Relaxed structures from a DFT study of the gas-phase ligand exchange WF6 + AlH3 → WHF5 + AlH2F

They can include metastable forms and fragments. Learned potentials proposed many of the starting structures.

The products' complex (1 Al, 6 F, 3 H and 1 W atoms, singlet), relaxed in ωB97X-D3(BJ):
11
pbc="F F F"
W -0.257 0.505 -0.879
F 0.186 -1.482 -0.234
F 1.576 0.658 -0.858
F -1.909 -0.023 -0.275
F -0.026 -0.28 -2.558
F 1.96 -1.052 1.912
F -1.075 1.837 -1.878
Al 0.376 -1.1 1.471
H 0.038 0.572 0.892
H -0.788 -1.563 2.396
H -0.082 1.929 0.01

An intermediate (1 Al, 6 F, 3 H and 1 W atoms, singlet), relaxed in ωB97X-D3(BJ):
11
pbc="F F F"
W 0.67 -0.817 -0.11
F -0.446 -2.206 0.428
F 0.824 -0.499 1.693
F 1.531 -2.315 -0.757
F 0.554 1.329 -0.103
F 2.396 -0.168 -0.228
F 0.122 -0.471 -1.825
Al -1.182 1.535 0.189
H -1.02 -0.223 0.156
H -1.485 1.929 1.678
H -1.964 1.908 -1.121

The reactants' complex (1 Al, 6 F, 3 H and 1 W atoms, singlet), relaxed in ωB97X-D3(BJ):
11
pbc="F F F"
W -0.638 -0.96 0.821
F 1.002 -0.948 1.619
F -0.93 0.758 1.358
F -1.413 -1.622 2.327
F -2.242 -0.96 -0.057
F 0.166 -0.276 -0.75
F -0.308 -2.642 0.181
Al 1.052 1.573 -1.358
H -0.342 2.314 -1.546
H 1.817 1.742 0.028
H 1.836 1.023 -2.623
